Relaxed point defects in GeSn3O8 (P21/c)

Each is one defect in a periodic cell, named by the atoms that it adds and removes. Nearby atoms may have rearranged, and its site needn't be the most stable one. Unless it was free, the lattice is the bulk crystal's, which may come from another functional.

One interstitial Ge atom (Ge9O64Sn24, charge +2), loosely relaxed in r2SCAN:
97
Lattice="5.6072 -9.3682 -0.0072 -5.6072 -9.3682 0.0072 -4.2847 0 -10.3628" pbc="T T T"
Ge -4.272 -9.385 -10.354
Sn -1.651 -6.957 -10.364
Ge -4.202 -14.122 -10.32
Sn -6.894 -11.813 -10.343
Sn -6.952 -6.98 -10.319
Ge -4.047 -1.139 -10.228
O -5.834 -13.392 -9.658
O -3.33 -2.983 -9.727
O -3.207 -12.712 -9.586
O -5.844 -8.577 -9.646
O -3.256 -7.956 -9.611
O -5.871 -3.843 -9.643
O -3.036 -17.18 -9.529
O -0.431 -8.377 -9.497
O -4.236 -5.436 -8.659
O -4.252 -14.963 -8.606
O -4.298 -10.252 -8.647
O -7.117 -10.954 -8.523
O -1.525 -10.913 -8.542
O -7.022 -6.204 -8.452
O -1.577 -6.172 -8.507
O 1.277 -10.379 -8.409
Sn -5.942 -9.435 -7.764
Sn -3.253 -7.05 -7.759
Sn -5.897 -14.174 -7.715
Sn -3.221 -11.732 -7.742
Sn -0.37 -9.413 -7.713
Sn -5.913 -4.682 -7.733
Sn -3.118 -16.373 -7.645
Sn -3.138 -2.423 -7.601
O -2.047 -13.228 -7.025
O -7.677 -8.625 -7.042
O -2.074 -8.553 -7.009
O -2.02 -3.948 -7.031
O -4.881 -12.598 -6.901
O -4.903 -7.895 -6.911
O 0.776 -7.906 -6.879
O 0.775 -12.619 -6.823
O -0.475 -15.043 -5.933
O -3.409 -10.838 -5.901
O -6.085 -10.395 -5.938
O -0.46 -10.391 -5.902
O -3.419 -6.166 -5.918
O -0.459 -5.732 -5.904
O -3.385 -15.509 -5.835
O 2.248 -10.884 -5.803
Sn -2.116 -14.02 -5.175
Ge -4.937 -11.711 -5.187
Sn -7.734 -9.385 -5.166
Sn -2.128 -9.385 -5.173
Ge 0.681 -7.062 -5.16
Ge -4.944 -7.035 -5.207
Sn -2.139 -4.754 -5.169
Ge 0.686 -11.736 -5.138
O -6.507 -7.884 -4.542
O -0.871 -3.265 -4.511
O -3.798 -13.042 -4.443
O -0.839 -12.605 -4.427
O -3.797 -8.38 -4.444
O 1.829 -8.378 -4.407
O -0.847 -7.934 -4.443
O -3.781 -3.729 -4.415
O -5.031 -10.868 -3.468
O -5.034 -6.152 -3.522
O 0.646 -10.878 -3.434
O 0.622 -6.173 -3.447
O -2.238 -14.823 -3.312
O -2.182 -10.217 -3.337
O 3.422 -10.147 -3.305
O -2.212 -5.545 -3.32
Sn -1.119 -16.348 -2.742
Sn -1.138 -2.4 -2.703
Sn 1.655 -14.088 -2.614
Sn -1.006 -11.719 -2.585
Sn -3.886 -9.361 -2.633
Sn 1.687 -9.339 -2.581
Sn -1.037 -7.038 -2.603
Sn 1.637 -4.598 -2.632
O 2.764 -12.566 -1.895
O -5.535 -8.393 -1.937
O -2.683 -12.598 -1.839
O -2.732 -7.859 -1.803
O 2.858 -7.816 -1.822
O -0.023 -13.336 -1.687
O 0.043 -8.518 -1.699
O -0.005 -3.808 -1.739
O -3.828 -10.394 -0.849
O -1.05 -6.057 -0.76
O -1.221 -1.59 -0.818
O 1.614 -14.926 -0.702
O -1.003 -10.814 -0.734
O 1.586 -10.193 -0.699
O 1.576 -5.379 -0.689
O -0.927 -15.788 -0.617
Ge -0.211 -17.632 -0.117
Sn 2.696 -11.789 -0.027
Ge -0.056 -4.649 -0.025

One interstitial Sn atom (Ge8O64Sn25, charge +2), loosely relaxed in r2SCAN:
97
Lattice="5.6072 -9.3682 -0.0072 -5.6072 -9.3682 0.0072 -4.2847 0 -10.3628" pbc="T T T"
Ge -4.26 -14.141 -10.356
Ge -4.272 -9.33 -10.359
Sn -1.543 -6.953 -10.363
Ge -4.295 -4.788 -10.359
Sn -6.812 -11.768 -10.319
Sn -7.007 -6.983 -10.344
Sn -4.199 -1.798 -10.313
O -5.754 -13.273 -9.574
O -5.792 -8.483 -9.606
O -3.151 -7.999 -9.599
O -5.647 -3.605 -9.639
O -3.067 -3.3 -9.561
O -3.161 -12.803 -9.536
O -0.265 -8.293 -9.456
O -8.636 -7.888 -9.515
O -4.325 -10.274 -8.68
O -4.348 -5.574 -8.679
O -4.317 -15.012 -8.65
O -1.555 -10.875 -8.61
O -7.126 -10.888 -8.521
O -7.112 -6.077 -8.533
O -1.63 -6.096 -8.539
O 1.253 -10.486 -8.369
Sn -5.928 -9.421 -7.752
Sn -3.236 -7.079 -7.76
Sn -3.153 -16.355 -7.679
Sn -5.89 -14.162 -7.71
Sn -3.217 -11.719 -7.742
Sn -0.347 -9.441 -7.705
Sn -5.912 -4.653 -7.727
Sn -3.068 -2.398 -7.519
O -1.994 -13.152 -6.987
O -7.628 -8.534 -7.028
O -2.03 -8.536 -7.003
O -1.964 -3.917 -6.97
O -4.844 -12.617 -6.868
O -4.863 -7.938 -6.877
O 0.81 -7.951 -6.849
O -4.763 -3.306 -6.773
O -0.513 -15.091 -5.974
O -3.429 -15.445 -5.887
O -3.451 -10.776 -5.93
O -6.142 -10.424 -5.949
O -0.505 -10.442 -5.917
O -3.448 -6.151 -5.94
O -0.497 -5.782 -5.941
O 2.211 -10.808 -5.794
Sn -2.141 -18.68 -5.183
Sn -2.113 -14.026 -5.172
Ge -4.935 -11.693 -5.184
Sn -2.129 -9.376 -5.169
Ge -4.955 -7.041 -5.2
Ge 0.68 -7.035 -5.166
Sn -2.144 -4.785 -5.166
Ge 0.687 -11.731 -5.13
O -6.468 -7.911 -4.461
O -0.82 -3.34 -4.492
O -3.751 -12.967 -4.407
O -0.795 -12.652 -4.401
O -3.777 -8.347 -4.411
O 1.853 -8.279 -4.38
O -0.816 -7.957 -4.429
O -3.723 -3.673 -4.382
O -5.077 -6.109 -3.552
O -5.101 -10.828 -3.477
O 0.613 -10.82 -3.46
O 0.558 -6.067 -3.471
O -2.293 -14.877 -3.356
O -2.224 -10.258 -3.367
O 3.332 -10.179 -3.395
O -2.268 -5.61 -3.353
Sn -1.233 -2.404 -2.78
Sn -1.1 -16.313 -2.661
Sn 1.628 -14.104 -2.628
Sn -3.953 -13.926 -2.611
Sn -1.006 -11.701 -2.596
Sn -3.897 -9.373 -2.623
Sn 1.675 -9.3 -2.595
Sn -1.042 -7.028 -2.616
O -2.769 -3.361 -1.851
O -2.6 -12.67 -1.781
O -5.453 -8.297 -1.805
O -2.69 -7.914 -1.788
O 2.919 -7.886 -1.789
O 0.075 -13.189 -1.656
O 0.083 -8.421 -1.678
O 0.094 -3.577 -1.576
O 4.075 -10.774 -1.021
O -3.821 -10.488 -0.894
O -1.039 -10.703 -0.78
O 1.487 -10.221 -0.755
O -1.158 -5.962 -0.809
O 1.493 -5.524 -0.777
O -1.12 -15.465 -0.743
O 1.53 -14.988 -0.747
Sn 2.575 -11.792 -0.092
Ge -0.079 -18.073 -0.034

One interstitial Sn atom (Ge8O64Sn25, charge +3, atomic moments summing to 0.9 μB), loosely relaxed in r2SCAN:
97
Lattice="5.6072 -9.3682 -0.0072 -5.6072 -9.3682 0.0072 -4.2847 0 -10.3628" pbc="T T T"
Ge -4.281 -9.316 -10.358
Ge -4.25 -14.141 -10.348
Sn -6.811 -11.739 -10.295
Sn -7.02 -6.998 -10.342
Ge -4.291 -4.897 -10.346
Sn -4.232 -2.034 -10.326
O -5.617 -3.633 -9.66
O -5.757 -13.28 -9.597
O -3.16 -12.786 -9.55
O -5.8 -8.483 -9.601
O -3.157 -7.99 -9.602
O -0.272 -8.383 -9.502
O -8.653 -7.915 -9.515
O -2.994 -3.363 -9.516
O -4.312 -10.268 -8.684
O -4.347 -5.605 -8.658
O -4.302 -15.001 -8.642
O -1.528 -10.897 -8.601
O -7.095 -10.881 -8.497
O 1.294 -10.447 -8.527
O -7.107 -6.087 -8.535
O -1.6 -6.132 -8.542
Sn -3.147 -16.347 -7.669
Sn -5.896 -14.155 -7.722
Sn -3.216 -11.726 -7.744
Sn -0.32 -9.46 -7.708
Sn -5.907 -9.411 -7.737
Sn -3.21 -7.095 -7.743
Sn -5.906 -4.667 -7.71
Sn -3.05 -2.375 -7.529
O -1.997 -13.167 -6.995
O -2.013 -8.561 -7.016
O -7.621 -8.528 -7.034
O -1.97 -3.914 -6.969
O -4.85 -12.612 -6.877
O 0.811 -7.951 -6.871
O -4.848 -7.933 -6.863
O -4.77 -3.261 -6.815
O -0.495 -15.079 -5.953
O -3.42 -15.453 -5.873
O -3.448 -10.783 -5.931
O -6.136 -10.413 -5.933
O -0.496 -10.441 -5.923
O -3.43 -6.157 -5.927
O -0.49 -5.774 -5.946
O 2.193 -10.776 -5.825
Sn -2.139 -18.666 -5.187
Sn -2.114 -14.023 -5.167
Ge -4.937 -11.698 -5.191
Sn -2.133 -9.38 -5.176
Ge -4.94 -7.038 -5.184
Ge 0.674 -7.027 -5.172
Sn -2.135 -4.779 -5.164
Ge 0.686 -11.726 -5.136
O -6.469 -7.896 -4.456
O -0.822 -3.327 -4.486
O -3.759 -12.972 -4.412
O -0.799 -12.642 -4.408
O -3.777 -8.357 -4.403
O 1.84 -8.278 -4.397
O -0.826 -7.952 -4.443
O -3.727 -3.664 -4.394
O -5.088 -10.839 -3.464
O 0.607 -10.821 -3.461
O -5.053 -6.126 -3.521
O 0.552 -6.071 -3.467
O -2.226 -10.252 -3.36
O 3.322 -10.158 -3.391
O -2.27 -14.834 -3.325
O -2.26 -5.574 -3.333
Sn -1.231 -2.362 -2.79
Sn -1.102 -16.307 -2.661
Sn 1.632 -14.075 -2.624
Sn -3.961 -13.922 -2.616
Sn -1.016 -11.703 -2.597
Sn -3.902 -9.387 -2.618
Sn 1.647 -9.28 -2.615
Sn -1.065 -7.037 -2.633
O 2.83 -12.652 -1.858
O -2.675 -12.581 -1.778
O -5.496 -8.366 -1.809
O -2.716 -7.922 -1.787
O 2.903 -7.874 -1.81
O 0.046 -13.205 -1.662
O 0.062 -8.414 -1.682
O 0.074 -3.585 -1.56
O 4.146 -10.689 -0.969
O -1.065 -10.68 -0.789
O -3.971 -10.403 -0.771
O 1.483 -10.193 -0.765
O -1.167 -5.998 -0.813
O 1.505 -5.536 -0.786
O -1.079 -15.527 -0.715
O 1.548 -14.969 -0.743
Ge -0.076 -18.054 -0.053
Sn 2.558 -11.741 -0.09
Sn 2.745 -6.977 -0.007

O in place of one Ge atom (Ge7O65Sn24, charge -2), loosely relaxed in r2SCAN:
96
Lattice="5.6072 -9.3682 -0.0072 -5.6072 -9.3682 0.0072 -4.2847 0 -10.3628" pbc="T T T"
O -4.478 -17.788 -10.228
O -5.823 -13.177 -9.64
O -3.137 -12.725 -9.614
O -5.822 -8.498 -9.633
O -3.094 -8.042 -9.622
O -5.824 -3.854 -9.614
O -3.121 -3.397 -9.592
O -3.203 -17.385 -9.497
O -0.047 -8.193 -9.412
O -4.35 -14.927 -8.65
O -4.339 -5.616 -8.672
O -4.32 -10.233 -8.649
O -7.111 -10.96 -8.485
O -1.569 -10.878 -8.536
O 1.283 -10.316 -8.5
O -7.178 -6.233 -8.518
O -1.586 -6.159 -8.537
Sn -5.992 -14.061 -7.781
Sn -3.243 -11.751 -7.785
Sn -5.99 -9.434 -7.778
Sn -3.232 -7.102 -7.781
Sn -5.955 -4.741 -7.771
Sn -3.262 -2.39 -7.767
Sn -3.274 -16.387 -7.694
Sn -0.278 -9.509 -7.717
O -2.069 -13.253 -7.035
O -7.694 -8.559 -7.047
O -2.008 -8.566 -7.04
O -2.074 -3.866 -7.01
O -4.895 -12.588 -6.895
O -4.886 -7.932 -6.917
O 0.719 -12.644 -6.847
O 0.72 -7.912 -6.825
O -0.472 -15.06 -5.975
O -3.417 -15.503 -5.873
O -3.41 -10.853 -5.927
O 2.215 -10.881 -5.865
O -6.083 -10.365 -5.929
O -0.486 -10.406 -5.876
O -3.402 -6.174 -5.938
O -0.476 -5.679 -5.949
Sn -2.103 -14.057 -5.174
Ge -4.953 -11.724 -5.174
Ge 0.684 -11.739 -5.158
Sn -2.156 -9.371 -5.184
Sn 3.453 -9.368 -5.204
Ge -4.938 -7.055 -5.202
Ge 0.648 -7.03 -5.16
Sn -2.135 -4.687 -5.174
O -6.549 -7.824 -4.582
O -3.791 -13.08 -4.458
O -3.804 -8.384 -4.453
O -0.852 -12.609 -4.42
O 1.798 -8.361 -4.402
O -0.878 -7.9 -4.443
O -3.806 -3.721 -4.427
O -0.874 -3.226 -4.435
O -4.95 -10.908 -3.492
O 0.633 -10.851 -3.455
O -5.022 -6.111 -3.542
O 0.594 -6.137 -3.476
O -2.241 -14.912 -3.355
O 3.371 -10.202 -3.385
O -2.231 -5.557 -3.363
O -2.188 -10.189 -3.348
Sn -1.027 -16.385 -2.642
Sn 1.679 -14.053 -2.607
Sn -1.019 -11.665 -2.575
Sn 1.715 -9.346 -2.572
Sn -1.034 -6.999 -2.584
Sn 1.683 -4.627 -2.62
Sn -3.929 -9.374 -2.547
Sn -1.016 -2.25 -2.543
O -5.641 -8.58 -2.113
O 2.86 -12.618 -1.875
O -2.674 -12.606 -1.843
O 2.874 -7.853 -1.816
O -2.746 -7.818 -1.849
O 0.06 -13.181 -1.711
O 0.05 -8.488 -1.706
O 0.05 -3.817 -1.711
O -1.164 -15.359 -0.801
O 4.338 -10.752 -0.798
O -3.888 -10.238 -0.79
O -1.148 -6.027 -0.755
O 1.502 -5.564 -0.77
O 1.491 -14.972 -0.737
O -1.075 -10.756 -0.732
O 1.516 -10.25 -0.734
Ge -0.02 -14.042 -0.015
Sn -2.838 -11.681 -0.024
Sn 2.82 -11.727 -0.03
Ge 0.007 -9.387 -0.007
Sn -2.807 -7.026 -0.01
Sn 2.795 -6.945 -0.032
Ge 0 -4.675 -0.002

O in place of one Ge atom (Ge7O65Sn24, charge -4), loosely relaxed in r2SCAN:
96
Lattice="5.6072 -9.3682 -0.0072 -5.6072 -9.3682 0.0072 -4.2847 0 -10.3628" pbc="T T T"
Ge -4.25 -4.687 -10.356
Sn -7.054 -7.01 -10.349
O -3.227 -7.928 -9.673
O 0.257 -7.892 -9.72
O -5.791 -13.139 -9.62
O -3.121 -12.715 -9.637
O -5.76 -8.507 -9.64
O -8.483 -8.072 -9.563
O -5.78 -3.832 -9.633
O -3.094 -3.395 -9.586
O -0.851 -8.925 -9.543
O -4.331 -14.902 -8.686
O -4.291 -10.235 -8.638
O -4.32 -5.576 -8.644
O -7.094 -10.952 -8.5
O 1.318 -10.245 -8.46
O -1.6 -6.155 -8.52
O -7.146 -6.134 -8.498
O -1.529 -11.055 -8.44
Sn -3.308 -16.527 -7.898
Sn -5.978 -14.085 -7.794
Sn -3.269 -11.79 -7.791
Sn -5.996 -9.409 -7.806
Sn -3.248 -7.107 -7.797
Sn -5.962 -4.703 -7.775
Sn -3.251 -2.359 -7.777
Sn -0.325 -9.532 -7.717
O -2.069 -13.236 -6.998
O -7.661 -8.553 -7
O -2.074 -8.586 -7.01
O -2.052 -3.842 -7.016
O -4.894 -12.615 -6.879
O 0.735 -12.627 -6.851
O -4.89 -7.928 -6.899
O 0.679 -7.924 -6.887
O -3.415 -15.557 -5.987
O -0.441 -15.045 -5.957
O -0.466 -5.678 -5.956
O -3.411 -10.867 -5.918
O 2.233 -10.886 -5.852
O -6.071 -10.379 -5.95
O -0.49 -10.402 -5.857
O -3.389 -6.173 -5.939
Sn -2.131 -14.112 -5.207
Ge -4.938 -11.719 -5.168
Ge 0.685 -11.737 -5.16
Sn -7.728 -9.371 -5.179
Sn -2.172 -9.369 -5.167
Ge -4.933 -7.036 -5.19
Ge 0.681 -7.042 -5.217
Sn -2.125 -4.686 -5.193
O -6.499 -7.851 -4.521
O -0.862 -7.896 -4.469
O -3.788 -13.093 -4.442
O -0.849 -12.623 -4.43
O -3.805 -8.367 -4.425
O 1.809 -8.378 -4.433
O -3.786 -3.714 -4.432
O -0.86 -3.228 -4.436
O -4.963 -10.856 -3.509
O 0.651 -10.84 -3.464
O -4.999 -6.087 -3.538
O 0.623 -6.148 -3.506
O -2.237 -14.959 -3.406
O 3.407 -10.193 -3.368
O -2.201 -5.539 -3.372
O -2.201 -10.188 -3.34
Sn -0.987 -16.367 -2.591
Sn -3.873 -14.044 -2.595
Sn 1.708 -14.033 -2.602
Sn -1.009 -11.655 -2.595
Sn 1.742 -9.333 -2.577
Sn -1.005 -6.998 -2.602
Sn -3.938 -9.332 -2.497
Sn -0.981 -2.284 -2.544
O -2.62 -12.647 -1.851
O 2.886 -12.599 -1.871
O -5.556 -8.458 -1.902
O -2.682 -7.822 -1.854
O 2.861 -7.807 -1.856
O 0.114 -13.112 -1.725
O 0.065 -8.507 -1.744
O 0.094 -3.848 -1.727
O -1.208 -15.2 -0.886
O -3.927 -10.376 -0.859
O 1.514 -14.942 -0.764
O -1.111 -6.023 -0.766
O -1.185 -1.42 -0.806
O -1.066 -10.743 -0.745
O 1.53 -10.243 -0.733
O 1.546 -5.571 -0.746
Ge 0.002 -14.021 -0.045
Sn -2.805 -11.702 -0.031
Sn 2.871 -11.678 -0.013
Ge 0.024 -9.367 -0.008
Sn 2.844 -6.997 -0.005

O in place of one Ge atom (Ge7O65Sn24, charge -1, atomic moments summing to 0.9 μB), loosely relaxed in r2SCAN:
96
Lattice="5.6072 -9.3682 -0.0072 -5.6072 -9.3682 0.0072 -4.2847 0 -10.3628" pbc="T T T"
O -4.403 -18.074 -10.139
O -3.281 -17.313 -9.586
O -5.826 -13.186 -9.644
O -3.136 -12.715 -9.617
O -5.818 -8.489 -9.637
O -3.085 -8.047 -9.623
O -5.83 -3.858 -9.614
O -3.127 -3.383 -9.591
O 0.008 -8.276 -9.501
O -4.324 -10.23 -8.657
O -4.336 -5.618 -8.677
O -4.335 -14.919 -8.643
O -7.126 -10.944 -8.493
O -1.571 -10.867 -8.537
O 1.275 -10.305 -8.465
O -7.194 -6.254 -8.538
O -1.539 -6.216 -8.54
Sn -5.985 -14.068 -7.782
Sn -3.25 -11.747 -7.789
Sn -5.988 -9.429 -7.782
Sn -3.23 -7.101 -7.782
Sn -5.957 -4.749 -7.771
Sn -3.257 -2.401 -7.76
Sn -3.276 -16.381 -7.687
Sn -0.302 -9.514 -7.682
O -7.701 -8.55 -7.055
O -2.07 -13.253 -7.047
O -2.015 -8.566 -7.028
O -2.077 -3.887 -7.023
O -4.899 -12.583 -6.895
O -4.88 -7.939 -6.905
O 0.717 -12.648 -6.849
O 0.71 -7.906 -6.846
O -0.499 -15.086 -5.982
O -0.478 -5.682 -5.952
O -3.422 -15.498 -5.872
O 2.209 -10.883 -5.869
O -3.423 -10.839 -5.93
O -6.099 -10.363 -5.939
O -0.497 -10.415 -5.863
O -3.407 -6.174 -5.937
Sn -2.116 -14.04 -5.183
Ge -4.963 -11.708 -5.178
Ge 0.684 -11.747 -5.156
Sn -2.167 -9.372 -5.171
Sn 3.445 -9.37 -5.209
Ge -4.936 -7.054 -5.197
Ge 0.645 -7.026 -5.165
Sn -2.131 -4.688 -5.175
O -3.794 -13.05 -4.455
O -6.517 -7.865 -4.526
O -0.876 -7.904 -4.45
O -0.848 -12.618 -4.42
O -3.809 -8.379 -4.419
O 1.795 -8.359 -4.414
O -3.8 -3.721 -4.428
O -0.872 -3.22 -4.434
O -4.984 -10.858 -3.493
O 0.632 -10.858 -3.456
O -5.029 -6.105 -3.541
O 0.595 -6.129 -3.485
O -2.254 -14.888 -3.359
O 3.376 -10.186 -3.381
O -2.232 -5.557 -3.364
O -2.19 -10.199 -3.343
Sn -1.047 -16.339 -2.647
Sn 1.683 -14.048 -2.608
Sn -1.016 -11.675 -2.572
Sn 1.707 -9.348 -2.581
Sn -1.026 -6.999 -2.601
Sn 1.667 -4.608 -2.629
Sn -3.911 -9.382 -2.532
Sn -1.033 -2.255 -2.546
O -5.599 -8.486 -1.981
O 2.857 -12.609 -1.873
O -2.683 -12.596 -1.845
O -2.732 -7.824 -1.85
O 2.876 -7.847 -1.833
O 0.051 -13.198 -1.711
O 0.056 -8.481 -1.709
O 0.048 -3.798 -1.709
O -1.137 -15.396 -0.773
O 4.343 -10.74 -0.801
O -3.908 -10.229 -0.772
O -1.124 -6.015 -0.774
O 1.509 -5.541 -0.773
O 1.512 -14.964 -0.736
O -1.083 -10.751 -0.737
O 1.516 -10.248 -0.742
Sn 2.774 -6.941 -0.055
Ge -0.007 -14.042 -0.008
Sn -2.834 -11.68 -0.026
Sn 2.821 -11.718 -0.031
Ge 0.009 -9.389 -0.014
Sn -2.759 -7 -0.032
Ge 0.001 -4.659 -0.004

O in place of one Ge atom (Ge7O65Sn24, charge -3, atomic moments summing to 0.9 μB), loosely relaxed in r2SCAN:
96
Lattice="5.6072 -9.3682 -0.0072 -5.6072 -9.3682 0.0072 -4.2847 0 -10.3628" pbc="T T T"
Sn -7.068 -7.013 -10.353
O -5.8 -13.152 -9.629
O -3.124 -12.719 -9.632
O -0.549 -8.682 -9.565
O -5.751 -8.489 -9.633
O -8.514 -8.068 -9.551
O -3.144 -8.006 -9.642
O -5.795 -3.834 -9.617
O -3.102 -3.407 -9.588
O 0.493 -7.738 -9.489
O -4.309 -14.896 -8.669
O -4.31 -10.252 -8.652
O -4.309 -5.6 -8.668
O -1.556 -6.188 -8.561
O -7.106 -10.95 -8.511
O -1.562 -10.946 -8.512
O 1.304 -10.266 -8.473
O -7.137 -6.154 -8.499
Sn -3.278 -16.513 -7.851
Sn -5.966 -14.083 -7.793
Sn -3.256 -11.774 -7.789
Sn -5.989 -9.419 -7.803
Sn -3.228 -7.11 -7.792
Sn -5.942 -4.73 -7.771
Sn -3.253 -2.368 -7.779
Sn -0.302 -9.571 -7.669
O -2.043 -13.217 -7.014
O -7.653 -8.557 -7.004
O -2.029 -8.587 -7.018
O -2.053 -3.859 -7.025
O -4.887 -12.61 -6.885
O 0.735 -12.637 -6.855
O -4.869 -7.942 -6.903
O 0.71 -7.954 -6.849
O -3.416 -15.543 -5.974
O -0.452 -15.063 -5.964
O -6.086 -10.388 -5.958
O -0.474 -5.697 -5.97
O 2.217 -10.884 -5.859
O -3.421 -10.846 -5.931
O -3.387 -6.174 -5.948
O -0.512 -10.436 -5.84
Sn -2.128 -14.097 -5.214
Ge 0.687 -11.758 -5.156
Ge -4.948 -11.709 -5.175
Sn -7.739 -9.38 -5.183
Sn -2.178 -9.368 -5.156
Ge -4.928 -7.047 -5.2
Ge 0.677 -7.046 -5.205
Sn -2.117 -4.692 -5.189
O -3.782 -13.068 -4.457
O -6.495 -7.871 -4.53
O -0.859 -7.911 -4.458
O -0.842 -12.645 -4.422
O -3.803 -8.362 -4.418
O 1.815 -8.369 -4.417
O -3.783 -3.722 -4.436
O -0.857 -3.233 -4.433
O -5.016 -6.087 -3.554
O 0.638 -10.858 -3.46
O -4.988 -10.839 -3.517
O 0.603 -6.135 -3.513
O -2.259 -14.956 -3.407
O 3.394 -10.198 -3.375
O -2.219 -5.559 -3.378
O -2.225 -10.198 -3.337
Sn -1.004 -16.371 -2.63
Sn -3.908 -14.011 -2.627
Sn 1.692 -14.048 -2.612
Sn -1.03 -11.667 -2.598
Sn 1.726 -9.354 -2.583
Sn -1.015 -7.001 -2.6
Sn -3.963 -9.325 -2.489
Sn -0.997 -2.263 -2.536
O 2.877 -12.62 -1.888
O -5.557 -8.413 -1.861
O 2.867 -7.834 -1.857
O -2.63 -12.665 -1.847
O -2.683 -7.838 -1.843
O 0.089 -13.14 -1.718
O 0.076 -8.49 -1.728
O 0.075 -3.819 -1.726
O -1.238 -15.253 -0.863
O -3.961 -10.401 -0.873
O 1.497 -14.951 -0.762
O 4.356 -10.764 -0.805
O -1.081 -10.742 -0.755
O -1.134 -6.012 -0.77
O 1.492 -5.565 -0.786
O 1.529 -10.243 -0.733
Sn 2.772 -6.952 -0.07
Ge -0.008 -14.036 -0.038
Sn -2.817 -11.705 -0.039
Sn 2.836 -11.726 -0.04
Ge 0.015 -9.384 -0.013
Ge 0.007 -4.669 -0.005

O in place of one Ge atom (Ge7O65Sn24, charge +1, atomic moments summing to 0.8 μB), loosely relaxed in r2SCAN:
96
Lattice="5.6072 -9.3682 -0.0072 -5.6072 -9.3682 0.0072 -4.2847 0 -10.3628" pbc="T T T"
Ge -4.275 -4.654 -10.356
Sn -1.637 -11.812 -10.325
Sn -7.022 -6.971 -10.344
O -3.146 -17.311 -9.617
O -5.835 -13.211 -9.626
O -3.213 -12.764 -9.55
O -5.833 -8.499 -9.623
O -0.342 -8.492 -9.593
O -3.18 -8.011 -9.631
O -5.817 -3.764 -9.63
O -3.156 -3.333 -9.607
O -4.36 -14.996 -8.683
O -4.324 -10.249 -8.659
O -4.344 -5.56 -8.668
O 1.276 -10.256 -8.555
O -7.14 -10.913 -8.51
O -1.564 -10.905 -8.537
O -7.144 -6.151 -8.503
O -1.572 -6.214 -8.537
Sn -5.97 -14.111 -7.77
Sn -5.968 -9.426 -7.768
Sn -0.353 -9.403 -7.759
Sn -3.269 -7.083 -7.785
Sn -3.233 -2.388 -7.762
Sn -3.222 -16.388 -7.719
Sn -3.258 -11.737 -7.737
Sn -5.949 -4.698 -7.743
O -2.056 -13.215 -7.011
O -7.681 -8.558 -7.05
O -2.069 -8.552 -7.021
O -2.073 -3.89 -7.042
O -4.891 -12.605 -6.888
O 0.742 -12.604 -6.856
O -4.901 -7.921 -6.887
O 0.733 -7.898 -6.873
O -0.488 -5.705 -5.95
O -3.412 -15.5 -5.888
O -0.479 -15.056 -5.941
O -3.423 -10.82 -5.911
O 2.206 -10.839 -5.901
O -6.097 -10.376 -5.937
O -0.488 -10.375 -5.927
O -3.428 -6.171 -5.928
Sn -2.118 -14.04 -5.17
Ge -4.93 -11.711 -5.197
Ge 0.668 -11.702 -5.173
Sn -7.747 -9.364 -5.182
Sn -2.148 -9.36 -5.169
Ge -4.949 -7.044 -5.183
Ge 0.66 -7.026 -5.179
Sn -2.165 -4.727 -5.209
O -6.499 -7.885 -4.479
O -0.858 -3.266 -4.53
O -3.787 -13.039 -4.428
O -0.843 -12.589 -4.43
O -3.807 -8.369 -4.408
O 1.816 -8.369 -4.427
O -0.862 -7.901 -4.443
O -3.768 -3.665 -4.399
O -5.012 -10.847 -3.496
O 0.625 -10.828 -3.47
O -5.008 -6.133 -3.492
O 0.606 -6.13 -3.479
O -2.225 -14.876 -3.341
O -2.217 -10.191 -3.333
O 3.408 -10.202 -3.321
O -2.204 -5.482 -3.33
Sn -1.045 -2.39 -2.742
Sn -1.047 -16.354 -2.615
Sn 1.684 -14.028 -2.602
Sn -1.022 -11.664 -2.586
Sn 1.683 -9.325 -2.6
Sn -1.025 -6.993 -2.598
Sn 1.689 -4.626 -2.61
Sn -3.919 -9.333 -2.547
O 2.863 -7.853 -1.856
O -2.678 -12.58 -1.831
O 2.923 -12.502 -1.816
O -5.599 -8.503 -1.846
O -2.718 -7.818 -1.824
O 0.089 -13.151 -1.686
O 0.05 -8.493 -1.699
O 0.061 -3.727 -1.697
O -1.157 -15.404 -0.777
O -3.983 -10.298 -0.79
O -1.122 -5.979 -0.773
O 1.518 -5.526 -0.756
O 1.529 -14.927 -0.728
O -1.104 -10.731 -0.741
O 4.492 -10.614 -0.694
O 1.557 -10.252 -0.735
O 5.211 -9.705 -0.174
Ge -0.042 -14.089 -0.013
Sn -2.797 -11.722 0.003
Ge -0.005 -9.374 -0.001
Sn 2.767 -7.003 -0.036
